Relaxed point defects in HgCN5H2 (P21/c)

Each is one defect in a periodic cell, named by the atoms that it adds and removes. Nearby atoms may have rearranged, and its site needn't be the most stable one. Unless it was free, the lattice is the bulk crystal's, which may come from another functional.

Hg in place of one N atom (C12H24Hg13N59, charge -1), loosely relaxed in r2SCAN+rVV10:
108
Lattice="-6.7696 0 6.3253 -8.4486 0 -6.5232 0 -13.0157 0" pbc="T T T"
Hg -8.223 -11.739 -6.336
H -8.011 -4.659 -6.061
N -7.341 -4.743 -5.29
H -6.835 -5.622 -5.22
N -7.183 -2.366 -5.101
C -6.733 -3.61 -4.876
N -10.472 -8.722 -4.582
N -10.171 -11.1 -4.535
N -6.305 -1.534 -4.492
N -10.525 -2.213 -4.186
N -5.612 -3.543 -4.136
N -5.371 -2.227 -3.914
H -9.45 -10.915 -3.808
Hg -9.772 -5.307 -3.569
N -8.013 -10.355 -2.98
Hg -8.818 -7.543 -2.835
H -9.167 -2.256 -2.824
H -3.78 -1.809 -2.792
N -7.651 -9.331 -2.455
N -12.363 -11.542 -2.116
N -13.055 -4.243 -2.118
H -12.783 -0.998 -2.081
N -7.904 -4.394 -1.972
N -2.844 -4.106 -1.984
N -8.603 -2.138 -1.977
N -3.116 -1.728 -2.016
H -2.611 -0.846 -1.956
H -8.235 -1.174 -1.888
C -11.909 -9.465 -1.757
C -12.686 -3.005 -1.766
C -7.709 -3.108 -1.675
C -2.456 -2.861 -1.673
Hg -7.383 -12.237 -1.639
N -11.471 -10.711 -1.525
C -6.345 -9.338 -1.51
N -12.183 -5.08 -1.512
N -6.857 -5.056 -1.456
N -11.297 -8.329 -1.357
H -11.807 -7.452 -1.432
H -6.624 -7.276 -1.363
N -1.944 -4.936 -1.408
N -5.854 -10.433 -1.225
N -5.979 -8.051 -1.219
N -6.56 -2.965 -0.978
N -6.052 -4.217 -0.866
N -11.625 -3.075 -0.948
N -1.345 -2.922 -0.916
N -11.329 -4.389 -0.817
N -1.054 -4.237 -0.772
H -10.628 -8.406 -0.583
H -5.381 -7.991 -0.392
Hg -5.469 -1.125 -0.309
Hg -9.892 -11.873 -0.065
Hg -10.553 -1.316 -0.148
Hg -0.239 -1.21 -0.123
Hg -4.595 -11.762 0.238
H -9.708 -4.711 0.304
H -4.7 -4.696 0.282
N -14.121 -8.703 0.515
N -13.808 -10.015 0.635
N -9.094 -8.791 0.579
N -8.82 -10.108 0.744
N -3.91 -8.656 0.849
N -3.576 -9.96 0.997
H -8.52 -5.663 1.119
N -9.04 -4.788 1.078
N -4.076 -4.782 1.099
N -3.88 -2.387 1.149
N -8.193 -8.094 1.204
N -13.254 -8.002 1.176
H -3.522 -5.637 1.156
N -8.845 -2.409 1.24
C -12.716 -10.072 1.419
N -2.981 -7.932 1.413
C -3.454 -3.622 1.44
C -7.71 -10.171 1.5
C -8.401 -3.653 1.455
H -12.592 -12.074 1.717
C -2.422 -9.973 1.675
N -2.994 -1.537 1.717
H -7.587 -12.182 1.815
N -12.062 -11.207 1.769
N -7.304 -8.928 1.791
N -12.347 -8.831 1.751
N -7.935 -1.582 1.805
N -7.068 -11.308 1.863
H -2.275 -11.949 2.089
N -7.258 -3.595 2.158
N -2.342 -3.531 2.182
N -6.991 -2.281 2.358
H -6.409 -11.23 2.644
H -11.443 -11.131 2.585
Hg -11.22 -5.27 2.88
Hg -6.154 -5.34 2.863
Hg -10.733 -7.733 3.229
Hg -5.697 -7.827 3.253
H -5.498 -1.928 3.583
N -9.879 -10.784 3.762
N -4.845 -10.847 3.83
N -9.62 -9.469 3.95
N -4.589 -9.531 4.036
N -8.984 -11.475 4.394
N -4.878 -1.858 4.399
C -8.523 -9.399 4.724
N -8.106 -10.639 5.007
H -8.41 -7.387 5.03
N -7.887 -8.258 5.092
H -7.245 -8.329 5.89

Hg in place of one H atom (C12H23Hg13N60, charge +1), relaxed in r2SCAN+rVV10:
108
Lattice="-6.7696 0 6.3253 -8.4486 0 -6.5232 0 -13.0157 0" pbc="T T T"
H -8.059 -4.305 -6.047
N -7.419 -4.414 -5.252
N -7.014 -2.077 -5.207
C -6.678 -3.338 -4.919
N -10.417 -11.238 -4.597
N -6.071 -1.297 -4.646
N -10.638 -3.532 -4.237
N -5.545 -3.335 -4.19
N -10.329 -2.218 -4.102
H -9.768 -11.161 -3.804
Hg -9.531 -5.231 -3.459
Hg -9.151 -7.736 -3.134
Hg -4.07 -7.644 -3.126
H -8.777 -1.849 -2.91
H -3.71 -1.837 -2.845
N -8.263 -10.753 -2.563
N -7.968 -9.437 -2.42
N -8.132 -1.777 -2.114
H -12.693 -0.942 -2.109
N -12.425 -11.502 -1.963
N -13.006 -4.198 -2.016
N -7.898 -4.158 -2.025
N -2.888 -4.212 -2.009
N -3.063 -1.818 -2.048
H -7.619 -0.899 -2.049
N -7.359 -11.449 -1.942
C -12.568 -2.952 -1.789
C -7.481 -2.913 -1.757
C -11.899 -9.429 -1.733
C -6.85 -9.373 -1.677
C -2.453 -2.978 -1.713
H -11.719 -7.408 -1.51
N -6.991 -4.991 -1.462
N -11.505 -10.669 -1.424
N -6.454 -10.616 -1.378
N -11.214 -8.289 -1.419
N -2.018 -5.077 -1.432
N -12.118 -5.022 -1.416
N -6.179 -8.232 -1.345
H -6.721 -7.367 -1.344
H -1.657 -7.301 -1.279
N -11.44 -3.008 -1.056
N -1.344 -3.088 -0.96
N -6.354 -2.977 -1.028
N -6.073 -4.292 -0.864
N -1.101 -4.41 -0.805
N -11.185 -4.317 -0.839
H -10.585 -8.358 -0.607
H -5.547 -8.323 -0.539
H -0.558 -8.318 -0.426
Hg -10.288 -1.269 -0.377
Hg -5.264 -1.233 -0.263
Hg -15.188 -11.853 -0.183
Hg -9.846 -11.809 -0.022
Hg -4.877 -11.763 0.101
H -9.622 -4.694 0.309
H -4.595 -4.656 0.382
N -14.158 -9.014 0.522
N -9.124 -8.748 0.645
N -13.882 -10.292 0.735
N -4.058 -8.722 0.721
N -8.822 -10.06 0.793
N -3.77 -10.037 0.875
N -13.216 -8.33 1.104
N -9.011 -4.767 1.131
N -8.724 -2.386 1.143
Hg -13.42 -6.279 1.158
H -8.493 -5.644 1.192
H -3.449 -5.608 1.25
N -3.962 -4.729 1.189
N -3.673 -2.348 1.21
N -8.233 -8.044 1.278
N -3.142 -8.022 1.32
C -12.74 -10.35 1.476
C -7.711 -10.116 1.549
C -8.332 -3.628 1.451
C -3.296 -3.593 1.526
C -2.638 -10.101 1.597
N -12.308 -9.096 1.716
N -7.817 -1.554 1.705
H -12.555 -12.371 1.766
H -7.546 -12.129 1.825
N -2.767 -1.519 1.779
H -2.492 -12.112 1.889
N -12.103 -11.455 1.866
N -7.039 -11.247 1.889
N -7.328 -8.868 1.853
N -2.229 -8.854 1.875
N -7.216 -3.566 2.195
N -6.918 -2.251 2.334
N -11.963 -2.037 2.288
H -11.415 -11.328 2.619
H -6.41 -11.172 2.696
Hg -11.209 -5.119 2.823
Hg -6.105 -5.29 2.943
Hg -5.699 -7.776 3.292
H -5.396 -1.896 3.549
N -10.03 -10.657 3.79
N -4.886 -10.806 3.947
N -9.728 -9.347 3.977
N -4.584 -9.491 4.073
N -9.139 -11.376 4.394
N -4.76 -1.819 4.352
H -9.294 -0.96 4.373
C -8.612 -9.311 4.723
N -8.227 -10.567 4.986
N -7.936 -8.194 5.091
Hg -7.014 -1.335 6.048

C in place of one Hg atom (C13H24Hg11N60, charge +2), loosely relaxed in r2SCAN+rVV10:
108
Lattice="-6.7696 0 6.3253 -8.4486 0 -6.5232 0 -13.0157 0" pbc="T T T"
Hg -8.419 -0.832 -6.469
C -8.814 -11.477 -6.063
H -8.068 -4.501 -6.07
N -8.022 -9.182 -5.88
N -7.768 -10.539 -5.71
N -7.05 -8.536 -5.383
H -6.889 -5.517 -5.312
N -7.416 -4.651 -5.279
N -7.078 -2.278 -5.192
C -6.564 -10.634 -5.042
N -9.944 -11.365 -4.927
C -6.705 -3.551 -4.935
H -6.195 -12.693 -4.723
N -6.133 -1.495 -4.626
N -5.562 -3.536 -4.219
N -10.465 -3.286 -4.151
N -10.113 -1.986 -4.061
H -9.424 -11.235 -3.991
Hg -9.463 -5.082 -3.39
Hg -9.257 -7.594 -3.052
H -3.832 -1.942 -2.893
H -8.63 -1.827 -2.777
N -8.42 -10.714 -2.643
N -8.125 -9.404 -2.44
N -7.498 -11.449 -2.092
N -3.18 -1.728 -2.125
N -13.074 -3.878 -2.019
N -8.015 -1.805 -1.957
H -12.828 -0.632 -2.02
N -12.444 -11.38 -1.942
N -7.803 -4.193 -1.939
N -2.675 -4.047 -1.916
H -7.48 -0.944 -1.865
C -6.98 -9.385 -1.742
C -2.396 -2.745 -1.697
C -12.68 -2.639 -1.71
C -11.961 -9.308 -1.618
C -7.371 -2.961 -1.645
N -6.575 -10.646 -1.526
N -12.128 -4.709 -1.525
N -6.269 -8.279 -1.393
H -6.757 -7.381 -1.352
N -6.901 -5.055 -1.414
N -11.556 -10.552 -1.338
N -11.298 -8.167 -1.274
H -11.818 -7.292 -1.334
N -1.718 -4.763 -1.275
N -11.518 -2.704 -1.039
N -11.197 -4.012 -0.94
N -6.232 -3.061 -0.939
N -1.296 -2.652 -0.924
N -5.964 -4.383 -0.814
N -0.911 -3.933 -0.694
H -5.586 -8.418 -0.644
H -10.652 -8.239 -0.479
H -0.916 -8.458 -0.432
Hg -10.282 -1.066 -0.312
Hg -5.105 -1.327 -0.249
Hg -5.07 -11.806 -0.103
Hg -9.77 -11.63 0.011
H -9.678 -4.479 0.338
H -4.434 -4.454 0.497
N -3.516 -10.267 0.694
N -8.747 -9.873 0.79
N -4.008 -9.021 0.772
N -9.138 -8.576 0.76
H -8.522 -5.456 1.136
N -9.066 -4.59 1.158
N -8.72 -2.209 1.173
N -3.82 -4.465 1.317
N -3.467 -2.093 1.262
N -8.261 -7.868 1.411
C -2.421 -10.267 1.462
C -7.611 -9.915 1.503
N -12.899 -9.367 1.472
H -3.323 -5.341 1.451
C -8.352 -3.457 1.474
H -2.003 -12.282 1.62
N -3.234 -8.309 1.557
C -3.129 -3.338 1.618
H -7.399 -11.914 1.748
N -12.665 -11.704 1.665
N -6.869 -11.039 1.749
N -7.791 -1.395 1.724
N -2.529 -1.276 1.794
N -7.288 -8.675 1.887
N -2.225 -9.071 2.011
N -7.23 -3.419 2.206
H -11.858 -11.531 2.256
N -12.01 -2.238 2.271
N -6.901 -2.112 2.343
Hg -11.561 -7.647 2.539
H -6.237 -10.966 2.559
Hg -10.825 -5.165 3.02
Hg -6.138 -5.118 3.007
Hg -5.618 -7.596 3.338
H -5.57 -1.589 3.736
N -8.997 -11.898 3.925
N -9.163 -10.567 3.913
N -4.898 -10.676 3.964
H -9.503 -0.824 4.079
N -4.626 -9.362 4.156
H -8.842 -8.152 4.59
N -4.947 -1.484 4.554
N -8.19 -12.284 4.836
C -8.386 -10.083 4.894
N -8.255 -8.781 5.12
N -7.76 -11.156 5.521

C in place of one Hg atom (C13H24Hg11N60, charge +1, atomic moments summing to 0.7 μB), loosely relaxed in r2SCAN+rVV10:
108
Lattice="-6.7696 0 6.3253 -8.4486 0 -6.5232 0 -13.0157 0" pbc="T T T"
Hg -8.456 -0.8 -6.434
C -8.865 -11.479 -6.084
H -8.059 -4.493 -6.067
N -8.063 -9.179 -5.876
N -7.821 -10.551 -5.747
N -7.043 -8.568 -5.413
H -6.888 -5.495 -5.262
N -7.436 -4.64 -5.25
N -7.11 -2.255 -5.194
N -9.993 -11.36 -4.949
C -6.732 -3.524 -4.923
H -6.216 -12.726 -4.785
N -6.161 -1.47 -4.637
N -5.593 -3.507 -4.214
N -10.478 -3.275 -4.15
N -5.267 -2.214 -4.061
H -9.452 -11.212 -4.018
N -10.147 -1.971 -4.049
Hg -9.439 -5.077 -3.423
Hg -9.279 -7.596 -3.109
H -3.823 -1.984 -2.868
H -8.638 -1.819 -2.783
N -8.429 -10.71 -2.736
N -8.177 -9.402 -2.476
N -7.509 -11.438 -2.177
N -3.198 -1.73 -2.091
N -12.391 -11.379 -1.995
N -13.027 -3.862 -2.003
N -8.017 -1.792 -1.969
H -12.772 -0.619 -2.003
N -7.828 -4.181 -1.931
N -2.627 -4.022 -1.862
H -7.467 -0.938 -1.902
C -7.06 -9.37 -1.729
C -2.369 -2.722 -1.656
C -12.633 -2.624 -1.686
N -6.627 -10.633 -1.55
C -11.942 -9.307 -1.627
C -7.386 -2.953 -1.643
N -12.088 -4.698 -1.502
N -11.501 -10.549 -1.398
N -6.947 -5.046 -1.375
N -6.44 -8.278 -1.257
N -11.29 -8.164 -1.277
H -6.86 -7.354 -1.334
H -11.831 -7.301 -1.299
N -1.645 -4.699 -1.234
N -11.477 -2.695 -1.004
N -11.163 -4.006 -0.907
N -6.262 -3.056 -0.917
N -1.26 -2.582 -0.901
N -6.014 -4.38 -0.768
H -5.721 -8.407 -0.547
H -10.634 -8.236 -0.49
H -0.931 -8.489 -0.435
Hg -5.085 -1.318 -0.282
Hg -5.153 -11.801 -0.169
Hg -10.231 -1.074 -0.247
Hg -9.749 -11.6 -0.011
H -9.625 -4.474 0.359
H -4.449 -4.454 0.499
N -9.028 -8.535 0.647
N -3.567 -10.275 0.666
N -8.688 -9.844 0.727
N -4.065 -9.031 0.754
N -8.965 -4.572 1.137
C -13.363 -10.661 1.189
H -8.449 -5.451 1.156
N -8.676 -2.193 1.204
N -8.163 -7.84 1.322
N -3.819 -4.465 1.308
N -3.494 -2.09 1.27
C -2.474 -10.266 1.435
N -12.887 -9.417 1.372
H -3.309 -5.336 1.424
N -12.68 -11.736 1.547
C -7.585 -9.905 1.49
N -3.302 -8.311 1.543
C -8.295 -3.445 1.491
H -2.052 -12.275 1.616
C -3.141 -3.334 1.615
H -7.418 -11.91 1.768
N -6.873 -11.044 1.76
N -7.76 -1.376 1.779
N -2.569 -1.265 1.812
N -7.243 -8.67 1.868
N -2.289 -9.072 1.99
H -11.876 -11.539 2.134
N -7.179 -3.399 2.239
N -6.87 -2.088 2.397
H -6.238 -10.973 2.567
Hg -11.033 -8.139 3.015
Hg -10.921 -5.401 3.021
Hg -6.139 -5.122 3.085
Hg -5.646 -7.577 3.391
H -5.524 -1.575 3.76
N -9.014 -11.902 3.872
N -9.159 -10.57 3.858
N -4.879 -10.679 3.961
H -9.535 -0.826 4.073
N -4.63 -9.365 4.182
H -8.877 -8.16 4.59
N -4.891 -1.47 4.57
N -8.234 -12.29 4.804
C -8.406 -10.091 4.86
N -8.269 -8.791 5.102
N -7.808 -11.168 5.498
N -7.606 -3.85 5.655

C in place of one N atom (C13H24Hg12N59, charge +1), loosely relaxed in r2SCAN+rVV10:
108
Lattice="-6.7696 0 6.3253 -8.4486 0 -6.5232 0 -13.0157 0" pbc="T T T"
Hg -8.235 -11.908 -6.3
H -8.118 -5.089 -6.092
N -7.409 -8.907 -5.688
C -7.405 -5.122 -5.265
N -7.249 -2.646 -5.232
H -6.861 -6.045 -5.073
C -6.795 -3.888 -4.92
N -6.371 -1.788 -4.746
H -5.878 -12.304 -4.528
N -10.446 -11.071 -4.536
N -5.634 -3.746 -4.226
N -10.628 -3.466 -4.22
N -5.384 -2.459 -4.137
N -10.37 -2.145 -4.025
H -9.787 -10.984 -3.753
Hg -9.223 -5.072 -3.691
Hg -9.088 -7.714 -3.394
H -3.86 -1.888 -2.871
H -8.818 -1.75 -2.833
N -8.278 -10.6 -2.525
N -7.972 -9.284 -2.38
N -12.923 -4.17 -2.117
N -3.244 -1.802 -2.059
N -2.97 -4.189 -2.03
N -7.905 -4.063 -1.986
N -8.161 -1.682 -2.046
H -12.755 -0.913 -1.996
H -2.707 -0.935 -2.03
H -7.657 -0.8 -1.97
N -12.406 -11.373 -1.891
N -7.389 -11.299 -1.891
C -12.559 -2.925 -1.786
C -11.841 -9.3 -1.743
C -2.583 -2.946 -1.727
C -7.503 -2.816 -1.698
C -6.859 -9.224 -1.627
N -11.976 -4.99 -1.611
N -11.131 -8.157 -1.482
H -11.661 -7.283 -1.513
N -2.062 -5.02 -1.466
N -11.473 -10.537 -1.38
H -6.682 -7.208 -1.372
N -6.997 -4.898 -1.421
N -6.479 -10.473 -1.319
N -6.19 -8.097 -1.298
N -11.424 -2.98 -1.063
N -11.079 -4.285 -0.98
N -1.47 -3.012 -0.978
N -6.384 -2.883 -0.957
N -1.167 -4.324 -0.837
N -6.098 -4.198 -0.804
H -10.499 -8.238 -0.671
H -5.536 -8.174 -0.511
Hg -10.348 -1.234 -0.313
Hg -0.392 -1.298 -0.242
Hg -5.261 -1.149 -0.178
Hg -9.898 -11.742 0.061
Hg -4.919 -11.651 0.134
H -9.611 -4.641 0.286
H -4.592 -4.577 0.385
N -9.097 -8.71 0.629
N -4.044 -8.593 0.651
N -13.903 -10.221 0.798
N -8.818 -10.023 0.826
N -3.767 -9.902 0.864
N -9.014 -4.714 1.119
N -13.256 -8.22 1.243
N -8.185 -8.001 1.223
N -3.134 -7.867 1.216
H -8.476 -5.58 1.173
H -3.419 -5.546 1.207
N -3.925 -4.663 1.161
N -8.783 -2.329 1.201
N -3.721 -2.285 1.3
C -12.778 -10.296 1.53
C -8.368 -3.571 1.48
C -3.294 -3.532 1.549
C -7.697 -10.07 1.565
C -2.639 -9.947 1.594
N -12.361 -9.054 1.808
N -7.286 -8.821 1.814
N -2.229 -8.683 1.809
N -7.893 -1.491 1.785
H -7.557 -12.078 1.901
N -12.128 -11.434 1.872
N -7.039 -11.2 1.939
N -2.838 -1.452 1.899
H -2.525 -11.942 1.959
N -7.255 -3.5 2.23
N -6.984 -2.184 2.402
H -11.48 -11.363 2.666
H -6.414 -11.107 2.746
Hg -11.128 -5.437 2.8
Hg -6.159 -5.219 2.974
Hg -10.727 -7.914 3.188
Hg -5.724 -7.706 3.312
H -5.443 -1.855 3.641
N -9.941 -10.93 3.855
N -4.853 -10.684 3.988
N -9.646 -9.615 3.996
N -4.525 -9.375 4.06
N -4.805 -1.797 4.443
N -9.038 -11.623 4.48
C -8.526 -9.549 4.735
N -8.131 -10.791 5.041
H -8.39 -7.539 5.013
N -7.859 -8.408 5.063
H -7.229 -8.482 5.869

C in place of one N atom (C13H24Hg12N59, charge -1), loosely relaxed in r2SCAN+rVV10:
108
Lattice="-6.7696 0 6.3253 -8.4486 0 -6.5232 0 -13.0157 0" pbc="T T T"
Hg -8.356 -11.7 -6.323
H -7.891 -4.654 -6.053
N -7.228 -4.735 -5.276
N -7.07 -2.356 -5.12
C -6.614 -3.595 -4.88
N -6.185 -1.513 -4.545
N -10.639 -3.322 -4.178
N -5.489 -3.515 -4.15
N -5.243 -2.196 -3.962
N -10.402 -2.001 -3.994
H -9.868 -10.929 -3.831
Hg -9.544 -5.077 -3.484
Hg -9.094 -7.562 -3.402
H -8.795 -1.791 -2.796
H -3.678 -1.812 -2.764
N -8.5 -10.407 -2.656
N -7.87 -9.182 -2.727
N -3.309 -10.809 -2.432
N -12.928 -4.295 -2.091
N -8.049 -1.757 -2.1
N -7.832 -4.125 -2.021
N -2.733 -4.117 -1.996
N -3.047 -1.742 -1.959
H -12.753 -1.042 -1.977
H -7.582 -0.866 -1.975
N -12.413 -11.712 -1.933
H -2.547 -0.856 -1.886
N -2.394 -11.492 -1.817
C -6.917 -9.165 -1.785
C -7.87 -11.091 -1.712
C -11.809 -9.663 -1.737
C -12.606 -3.056 -1.694
C -7.414 -2.883 -1.738
H -6.551 -7.171 -1.648
C -2.368 -2.877 -1.644
N -6.114 -8.087 -1.528
N -12.038 -5.125 -1.5
N -6.913 -4.955 -1.475
N -11.456 -10.916 -1.414
N -11.091 -8.538 -1.447
H -11.629 -7.672 -1.434
N -6.844 -10.35 -1.158
N -6.279 -2.941 -1.016
N -5.994 -4.259 -0.876
N -11.557 -3.116 -0.859
N -1.273 -2.946 -0.866
N -11.22 -4.424 -0.77
H -5.58 -8.164 -0.654
Hg -9.291 -12.18 -0.564
H -10.46 -8.636 -0.638
Hg -5.244 -1.095 -0.255
Hg -0.163 -1.215 -0.085
Hg -5.217 -11.559 -0.004
Hg -10.528 -1.316 0.007
H -9.569 -4.835 0.323
N -14.176 -8.658 0.394
H -4.518 -4.513 0.371
N -13.971 -9.974 0.649
N -4.146 -8.587 0.611
N -3.9 -9.905 0.821
N -9.141 -8.972 0.789
N -13.225 -7.974 0.951
N -8.926 -10.28 1.051
N -3.193 -7.888 1.148
H -8.393 -5.813 1.132
H -13.475 -5.609 1.087
N -8.896 -4.928 1.09
H -3.325 -5.427 1.212
N -3.875 -4.571 1.171
N -8.176 -8.246 1.296
N -8.708 -2.555 1.253
N -3.707 -2.179 1.271
C -12.852 -10.052 1.398
C -2.748 -9.962 1.515
C -8.248 -3.794 1.46
N -12.367 -8.812 1.576
C -3.277 -3.414 1.558
H -12.741 -12.078 1.704
C -7.766 -10.313 1.716
N -2.292 -8.716 1.722
N -7.805 -1.725 1.823
H -2.614 -11.954 1.928
N -12.326 -11.175 1.898
N -2.088 -11.082 1.911
N -7.286 -9.073 1.888
N -2.856 -1.325 1.888
H -7.626 -12.316 2.054
N -7.086 -11.453 2.051
N -7.099 -3.734 2.155
N -6.849 -2.418 2.367
H -11.502 -11.133 2.5
H -6.419 -11.369 2.826
Hg -5.985 -5.475 2.913
Hg -11.079 -5.263 2.856
Hg -10.827 -7.798 3.072
Hg -5.633 -7.978 3.288
H -5.427 -1.999 3.656
N -4.865 -10.997 3.977
N -9.777 -9.494 3.998
N -4.508 -9.694 4.081
N -4.827 -1.918 4.487
C -8.639 -9.415 4.706
H -8.463 -7.394 4.907
N -8.606 -4.955 4.9
N -8.237 -10.652 5.027
N -7.959 -8.275 4.993
N -7.738 -4.26 5.571
H -7.302 -8.323 5.779

C in place of one H atom (C13H23Hg12N60, charge -1), loosely relaxed in r2SCAN+rVV10:
108
Lattice="-6.7696 0 6.3253 -8.4486 0 -6.5232 0 -13.0157 0" pbc="T T T"
Hg -8.23 -11.604 -6.19
C -8.349 -4.563 -5.935
N -7.396 -8.594 -5.546
N -7.119 -9.911 -5.388
N -6.481 -7.898 -4.95
N -6.876 -1.994 -5.043
N -10.526 -11.419 -4.529
Hg -9.148 -5.721 -4.385
H -5.842 -11.985 -4.325
N -10.463 -2.303 -4.287
N -6.018 -1.28 -4.282
N -5.079 -2.059 -3.838
H -9.951 -11.338 -3.684
H -4.645 -11.02 -3.575
H -8.989 -2.057 -3.066
Hg -4.072 -7.571 -2.867
Hg -9.457 -7.689 -2.831
N -8.457 -10.811 -2.379
N -3.165 -10.598 -2.305
N -12.907 -4.216 -2.273
N -8.348 -1.951 -2.262
H -7.799 -1.093 -2.295
H -12.611 -0.968 -2.261
N -8.202 -9.501 -2.163
N -8.019 -4.333 -2.218
N -2.916 -9.282 -2.095
N -12.552 -11.532 -2.021
C -12.506 -2.981 -1.962
N -7.467 -11.52 -1.914
C -7.641 -3.079 -1.939
N -12.021 -5.058 -1.694
C -12.123 -9.463 -1.618
C -7.004 -9.446 -1.561
N -7.089 -5.122 -1.643
N -2.524 -4.106 -1.649
N -11.683 -10.706 -1.394
N -6.533 -10.692 -1.396
C -1.786 -9.217 -1.369
H -11.994 -7.449 -1.288
H -6.841 -7.434 -1.278
N -11.485 -8.329 -1.216
N -6.323 -8.311 -1.227
N -11.401 -3.057 -1.205
N -6.506 -3.094 -1.214
N -11.124 -4.374 -1.057
H -1.61 -7.188 -1.04
N -1.647 -4.938 -0.987
N -6.181 -4.398 -1.047
N -0.674 -4.163 -0.46
Hg -5.362 -1.375 -0.526
Hg -10.308 -1.323 -0.477
H -10.877 -8.42 -0.394
H -5.689 -8.408 -0.425
H -0.461 -8.18 -0.228
Hg -4.882 -11.92 -0.085
Hg -10.077 -11.839 0.047
H -9.638 -4.701 0.235
H -4.672 -4.74 0.223
H -13.127 -5.069 0.475
N -13.73 -4.249 0.514
N -4.211 -8.938 0.79
N -9.297 -8.826 0.773
N -3.88 -10.248 0.896
N -8.979 -10.137 0.88
N -3.739 -2.423 0.94
N -8.694 -2.371 0.992
N -4.137 -4.792 1.097
N -9.014 -4.744 1.053
H -8.516 -5.626 1.157
H -3.589 -5.648 1.169
C -8.321 -3.608 1.337
C -13.197 -3.252 1.273
N -8.396 -8.127 1.393
C -3.423 -3.649 1.384
N -3.354 -8.241 1.476
N -2.833 -1.591 1.498
N -7.76 -1.538 1.505
C -7.837 -10.2 1.59
C -2.788 -10.3 1.679
C -12.756 -9.978 1.657
H -2.528 -12.323 1.848
H -7.608 -12.223 1.751
N -7.137 -11.327 1.866
N -7.462 -8.955 1.92
N -12.347 -8.734 1.939
N -12.074 -11.117 1.969
N -2.445 -9.061 2.047
N -12.075 -3.32 2.032
N -7.193 -3.54 2.062
N -6.865 -2.23 2.145
N -2.369 -3.601 2.198
H -6.476 -11.265 2.648
Hg -6.089 -5.265 2.856
Hg -11.074 -5.056 2.978
Hg -5.86 -7.776 3.341
H -10.092 -1.871 3.505
H -5.364 -1.89 3.453
N -5.027 -10.83 3.919
N -4.79 -9.516 4.16
N -9.311 -1.791 4.155
N -4.705 -1.828 4.236
H -8.903 -0.877 4.306
N -9 -11.294 4.595
C -8.746 -2.894 4.689
N -8.115 -10.463 5.19
N -7.902 -8.089 5.325
N -7.57 -2.874 5.359
Hg -6.754 -1.062 6.215

N in place of one H atom (C12H23Hg12N61, charge +2), loosely relaxed in r2SCAN+rVV10:
108
Lattice="-6.7696 0 6.3253 -8.4486 0 -6.5232 0 -13.0157 0" pbc="T T T"
Hg -8.193 -11.784 -6.258
N -7.389 -8.761 -5.655
N -7.067 -2.656 -5.391
H -6.353 -5.888 -4.804
N -6.317 -1.706 -4.799
H -5.831 -12.134 -4.492
N -10.451 -11.257 -4.499
N -10.746 -3.529 -4.331
N -10.426 -2.223 -4.191
H -9.799 -11.172 -3.71
Hg -9.706 -5.273 -3.576
Hg -9.086 -7.708 -3.163
Hg -4.043 -7.839 -3.044
H -8.891 -1.825 -2.999
H -3.795 -1.813 -2.907
N -8.257 -10.694 -2.518
N -3.123 -10.777 -2.401
N -7.951 -9.386 -2.37
N -12.921 -4.11 -2.176
N -7.915 -4.13 -2.24
N -8.238 -1.754 -2.208
N -3.149 -1.736 -2.116
H -7.738 -0.869 -2.125
H -12.774 -0.84 -2.079
H -2.651 -0.851 -2.031
N -12.45 -11.472 -1.94
N -7.358 -11.401 -1.891
N -2.906 -4.124 -1.932
C -12.553 -2.855 -1.86
C -7.557 -2.885 -1.89
C -11.932 -9.396 -1.673
N -7.011 -4.952 -1.665
N -11.973 -4.921 -1.665
C -2.522 -2.859 -1.7
C -6.832 -9.329 -1.623
N -11.541 -10.643 -1.378
H -11.77 -7.376 -1.434
H -6.662 -7.31 -1.362
N -6.452 -10.579 -1.324
N -11.269 -8.259 -1.343
N -6.156 -8.194 -1.29
N -2.04 -4.93 -1.262
H -1.614 -7.361 -1.206
N -11.41 -2.903 -1.148
N -6.456 -2.94 -1.116
N -11.076 -4.208 -1.044
N -6.14 -4.248 -0.995
N -1.449 -2.9 -0.889
N -1.188 -4.194 -0.625
H -10.628 -8.323 -0.544
H -5.534 -8.284 -0.473
Hg -10.294 -1.179 -0.385
Hg -5.401 -1.202 -0.293
Hg -0.337 -1.204 -0.206
N -14.215 -5.485 -0.074
Hg -9.923 -11.743 0.056
Hg -4.878 -11.773 0.151
H -9.625 -4.674 0.248
H -4.728 -4.638 0.332
N -9.129 -8.7 0.71
N -13.867 -10.068 0.827
N -4.076 -8.766 0.757
N -3.787 -10.074 0.918
N -8.854 -10.01 0.868
N -13.572 -5.138 0.896
H -8.493 -5.632 1.133
N -9.024 -4.76 1.079
N -4.103 -4.718 1.145
N -8.761 -2.37 1.118
H -3.577 -5.591 1.185
N -3.809 -2.331 1.174
N -13.246 -8.053 1.272
N -8.208 -7.999 1.321
C -13.24 -3.795 1.265
N -3.167 -8.058 1.371
C -8.373 -3.613 1.434
C -3.43 -3.581 1.468
C -12.738 -10.129 1.557
C -7.725 -10.078 1.602
C -2.664 -10.133 1.661
N -7.884 -1.537 1.72
N -2.882 -1.514 1.722
N -12.336 -8.88 1.827
H -7.572 -12.097 1.853
H -2.498 -12.145 1.94
N -12.082 -11.261 1.907
N -2.263 -8.881 1.94
N -7.309 -8.83 1.879
N -7.076 -11.211 1.954
N -12.174 -3.588 2.033
N -7.284 -3.545 2.22
N -12.089 -2.262 2.183
N -7.003 -2.233 2.382
H -11.428 -11.193 2.696
H -6.408 -11.15 2.735
Hg -10.99 -5.283 2.908
Hg -6.148 -5.246 3.009
Hg -5.736 -7.729 3.397
H -5.475 -1.816 3.58
N -4.906 -10.771 3.963
N -9.629 -9.461 4.092
N -4.609 -9.459 4.115
N -4.796 -1.74 4.348
N -8.978 -11.465 4.545
C -8.509 -9.383 4.838
N -8.092 -10.626 5.122
N -7.868 -8.239 5.183
H -7.213 -8.303 5.973
